Relaxed structures: Im-3m Ta(110) on I-42d AgGaSe2(101)

10 cells of Ta(110) on 2 of AgGaSe2(101), with [3-31] along [11-1]; the film is strained by +1.7% and −4.4% in the plane and +1.3% along its normal. The learned potential PET-MAD placed the film on the substrate, for up to three pairs of terminations. DFT then relaxed up to 6 Å on each side of the interface, with the rest of the substrate held and the rest of the film rigid, and the same atoms of each slab alone.

The interface (Ag20Ga20Se40Ta50), relaxed in r2SCAN+rVV10:
130
Lattice="-2.9908 6.2408 0 -8.9723 -6.2408 0 0 0 50.4" pbc="T T F"
Se -8.079 0.16 7.305
Se -2.098 0.16 7.305
Ag -6.172 -1.287 7.851
Ag -3.182 4.954 7.851
Ag -9.279 -4.776 8.638
Ag -6.289 1.465 8.638
Se -10.332 -2.358 9.131
Se -4.35 -2.357 9.131
Ga -8.891 -0.385 9.466
Ga -2.909 -0.385 9.466
Se -7.261 -4.753 10.24
Se -4.271 1.488 10.24
Ga -5.976 -2.797 10.881
Ga -2.985 3.444 10.881
Se -7.48 -0.981 11.365
Se -1.499 -0.981 11.365
Ag -8.972 -5.225 12.186
Ag -5.981 1.016 12.186
Se -7.661 2.934 12.842
Se -1.679 2.934 12.842
Ag -8.972 -1.388 13.498
Ag -2.991 -1.388 13.498
Se -10.468 0.619 14.316
Se -4.486 0.619 14.316
Ga -5.981 -3.792 14.811
Ga -2.991 2.449 14.811
Se -7.293 -1.873 15.467
Se -4.302 4.367 15.467
Ga -8.972 -6.196 16.123
Ga -5.981 0.045 16.123
Se -7.477 1.875 16.618
Se -1.495 1.875 16.618
Ag -8.972 -2.359 17.436
Ag -5.981 3.882 17.436
Se -10.652 -0.44 18.092
Se -4.67 -0.44 18.092
Ag -8.972 1.478 18.748
Ag -2.991 1.478 18.748
Se -7.477 -2.756 19.566
Se -4.486 3.485 19.566
Ga -5.982 -0.925 20.061
Ga -2.991 5.315 20.061
Se -7.293 0.993 20.717
Se -1.311 0.993 20.717
Ga -8.972 -3.329 21.373
Ga -5.981 2.912 21.373
Se -10.468 -1.499 21.868
Se -4.486 -1.499 21.868
Ag -8.972 0.508 22.686
Ag -2.991 0.508 22.686
Se -7.661 -3.814 23.342
Se -4.67 2.426 23.342
Ag -5.981 -1.896 23.998
Ag -2.991 4.345 23.998
Se -7.477 0.111 24.816
Se -1.495 0.111 24.816
Ga -8.972 -4.3 25.311
Ga -5.981 1.941 25.311
Se -10.284 -2.381 25.967
Se -4.302 -2.381 25.967
Ga -8.972 -0.463 26.623
Ga -2.991 -0.463 26.623
Se -7.477 -4.873 27.118
Se -4.486 1.368 27.118
Ag -6.228 -2.591 27.848
Ag -3.09 3.463 27.885
Se -1.49 -0.668 28.528
Se -8.194 -1.096 28.752
Ag -6.122 0.331 28.76
Se -7.354 2.67 29.583
Ag -10.371 0.282 29.783
Se -1.485 2.737 29.816
Ga -2.792 -1.859 30.068
Ga -10.368 -1.737 31.493
Se -3.988 -0.222 31.511
Ga -2.027 1.449 31.706
Se -7.028 -1.08 31.871
Ga -7.683 2.293 31.895
Se -7.936 -4.364 31.972
Se -4.51 3.343 31.971
Ta -5.153 -1.347 33.713
Ta -1.957 -0.738 33.682
Ta -10.511 -0.187 33.745
Ta -8.493 -2.037 33.788
Ta -4.01 1.166 33.822
Ta -9.676 -4.55 33.918
Ta -6.369 -3.865 33.943
Ta -7.313 0.482 33.884
Ta -2.747 3.628 33.874
Ta -6.126 2.967 33.964
Ta -3.241 5.794 36.146
Ta -8.019 -4.2 36.233
Ta -10.111 -2.312 36.186
Ta -6.844 -1.671 36.171
Ta -3.536 -1.066 36.151
Ta -8.936 0.157 36.2
Ta -5.611 0.812 36.208
Ta -2.366 1.421 36.187
Ta -7.751 2.681 36.235
Ta -4.432 3.329 36.198
Ta -9.669 -4.502 38.56
Ta -6.38 -3.878 38.56
Ta -8.473 -2.005 38.56
Ta -5.183 -1.381 38.56
Ta -1.893 -0.757 38.56
Ta -10.567 -0.133 38.56
Ta -7.277 0.491 38.56
Ta -3.987 1.115 38.56
Ta -6.08 2.987 38.56
Ta -2.791 3.611 38.56
Ta -8.025 -4.189 40.944
Ta -10.119 -2.317 40.944
Ta -6.829 -1.693 40.944
Ta -3.539 -1.069 40.944
Ta -8.922 0.18 40.944
Ta -5.633 0.804 40.944
Ta -2.343 1.428 40.944
Ta -7.726 2.676 40.944
Ta -4.436 3.3 40.944
Ta -3.24 5.796 40.944
Ta -9.673 -4.504 43.174
Ta -6.383 -3.88 43.174
Ta -8.477 -2.007 43.174
Ta -5.187 -1.383 43.174
Ta -1.897 -0.759 43.174
Ta -10.57 -0.135 43.174
Ta -7.28 0.489 43.174
Ta -3.99 1.113 43.174
Ta -6.084 2.985 43.174
Ta -2.794 3.61 43.174

The strained slab of Im-3m Ta(110) alone (Ta50), relaxed in r2SCAN+rVV10:
50
Lattice="-2.9908 6.2408 0 -8.9723 -6.2408 0 0 0 22.4" pbc="T T F"
Ta -9.672 -4.487 6.541
Ta -6.381 -3.862 6.541
Ta -8.475 -1.99 6.542
Ta -5.186 -1.366 6.541
Ta -1.895 -0.742 6.541
Ta -10.569 -0.118 6.542
Ta -7.279 0.506 6.541
Ta -3.989 1.13 6.542
Ta -6.082 3.002 6.542
Ta -2.793 3.626 6.541
Ta -8.026 -4.175 8.831
Ta -10.12 -2.302 8.831
Ta -6.83 -1.678 8.831
Ta -3.54 -1.054 8.831
Ta -8.924 0.194 8.831
Ta -5.634 0.818 8.831
Ta -2.344 1.442 8.831
Ta -7.727 2.69 8.831
Ta -4.437 3.314 8.831
Ta -3.241 5.811 8.831
Ta -9.671 -4.487 11.201
Ta -6.381 -3.863 11.201
Ta -8.475 -1.991 11.201
Ta -5.185 -1.367 11.201
Ta -1.895 -0.743 11.201
Ta -10.568 -0.119 11.201
Ta -7.279 0.505 11.201
Ta -3.989 1.129 11.201
Ta -6.082 3.002 11.201
Ta -2.792 3.626 11.201
Ta -8.027 -4.175 13.584
Ta -10.12 -2.303 13.584
Ta -6.831 -1.678 13.584
Ta -3.541 -1.054 13.584
Ta -8.924 0.194 13.584
Ta -5.634 0.818 13.584
Ta -2.345 1.442 13.584
Ta -7.728 2.69 13.584
Ta -4.438 3.314 13.584
Ta -3.242 5.811 13.584
Ta -9.675 -4.489 15.815
Ta -6.385 -3.865 15.815
Ta -8.478 -1.993 15.815
Ta -5.189 -1.369 15.815
Ta -1.899 -0.745 15.815
Ta -10.572 -0.121 15.815
Ta -7.282 0.503 15.815
Ta -3.992 1.127 15.815
Ta -6.086 3 15.815
Ta -2.796 3.624 15.815

The interface (Ag20Ga20Se40Ta50), relaxed in r2SCAN+rVV10:
130
Lattice="-2.9908 6.2408 0 -8.9723 -6.2408 0 0 0 50.4" pbc="T T F"
Se -10.371 -2.275 7.134
Se -4.39 -2.275 7.134
Se -7.354 -4.644 7.954
Se -4.364 1.597 7.954
Ga -9.325 -0.515 8.224
Ga -3.344 -0.515 8.224
Ga -5.98 -2.857 8.809
Ga -2.99 3.384 8.809
Se -7.338 -0.884 9.438
Se -1.356 -0.884 9.438
Ag -8.812 -5.023 10.11
Ag -5.821 1.218 10.11
Se -7.69 2.935 10.829
Se -1.709 2.935 10.829
Ag -8.972 -1.395 11.449
Ag -2.991 -1.395 11.449
Se -10.468 0.619 12.304
Se -4.486 0.619 12.304
Ga -5.981 -3.792 12.799
Ga -2.991 2.449 12.799
Se -7.293 -1.873 13.455
Se -4.302 4.367 13.455
Ga -8.972 -6.196 14.111
Ga -5.981 0.045 14.111
Se -7.477 1.875 14.606
Se -1.495 1.875 14.606
Ag -8.972 -2.359 15.424
Ag -5.981 3.882 15.424
Se -10.652 -0.44 16.08
Se -4.67 -0.44 16.08
Ag -8.972 1.478 16.736
Ag -2.991 1.478 16.736
Se -7.477 -2.756 17.554
Se -4.486 3.485 17.554
Ga -5.982 -0.925 18.049
Ga -2.991 5.315 18.049
Se -7.293 0.993 18.705
Se -1.311 0.993 18.705
Ga -8.972 -3.329 19.361
Ga -5.981 2.912 19.361
Se -10.468 -1.499 19.856
Se -4.486 -1.499 19.856
Ag -8.972 0.508 20.674
Ag -2.991 0.508 20.674
Se -7.661 -3.814 21.33
Se -4.67 2.426 21.33
Ag -5.981 -1.896 21.986
Ag -2.991 4.345 21.986
Se -7.477 0.111 22.804
Se -1.495 0.111 22.804
Ga -8.972 -4.3 23.299
Ga -5.981 1.941 23.299
Se -10.284 -2.381 23.955
Se -4.302 -2.381 23.955
Ga -8.972 -0.463 24.611
Ga -2.991 -0.463 24.611
Se -7.477 -4.873 25.106
Se -4.486 1.368 25.106
Ag -5.981 -2.866 25.924
Ag -2.991 3.374 25.924
Se -7.661 -0.948 26.58
Se -1.679 -0.948 26.58
Ag -5.93 0.91 27.234
Ag -8.782 -5.408 27.353
Se -7.499 2.861 28.041
Se -1.384 2.882 28.004
Ga -3.042 -1.522 28.459
Ga -8.934 -1.457 28.57
Se -4.344 0.379 29.235
Se -10.288 0.373 29.475
Ga -2.922 2.276 29.767
Ga -5.994 -3.857 29.899
Se -4.293 4.252 30.049
Se -7.361 -1.9 30.349
Ag -5.452 0.015 31.661
Ag -2.738 5.669 31.777
Ag -9.485 -2.329 31.873
Ag -3.136 -1.575 31.859
Se -2.049 1.413 31.977
Se -7.585 2.112 32.008
Ta -3.712 0.72 33.947
Ta -9.226 -4.783 33.969
Ta -4.931 -1.772 34.017
Ta -6.958 0.17 34.014
Ta -5.68 2.658 33.975
Ta -2.482 3.286 33.958
Ta -6.177 -4.277 34.056
Ta -10.197 -0.492 34.12
Ta -4.496 5.178 34.081
Ta -8.059 -2.307 34.204
Ta -3.212 -1.408 36.327
Ta -5.296 0.47 36.343
Ta -1.998 1.088 36.315
Ta -7.379 2.325 36.346
Ta -4.096 2.955 36.338
Ta -7.698 -4.523 36.419
Ta -9.803 -2.654 36.378
Ta -6.46 -2.034 36.418
Ta -8.573 -0.16 36.411
Ta -2.907 5.452 36.376
Ta -9.331 -4.843 38.737
Ta -8.135 -2.347 38.737
Ta -4.845 -1.723 38.737
Ta -10.228 -0.475 38.737
Ta -6.938 0.149 38.737
Ta -3.648 0.774 38.737
Ta -9.032 2.022 38.737
Ta -5.742 2.646 38.737
Ta -2.452 3.27 38.737
Ta -4.546 5.142 38.737
Ta -7.687 -4.53 41.121
Ta -9.78 -2.658 41.121
Ta -6.49 -2.034 41.121
Ta -3.201 -1.41 41.121
Ta -8.584 -0.162 41.121
Ta -5.294 0.462 41.121
Ta -2.004 1.086 41.121
Ta -7.388 2.334 41.121
Ta -4.098 2.958 41.121
Ta -2.901 5.455 41.121
Ta -9.334 -4.845 43.351
Ta -8.138 -2.349 43.351
Ta -4.848 -1.725 43.351
Ta -10.232 -0.476 43.351
Ta -6.942 0.148 43.351
Ta -3.652 0.772 43.351
Ta -9.035 2.02 43.351
Ta -5.745 2.644 43.351
Ta -2.456 3.268 43.351
Ta -4.549 5.14 43.351
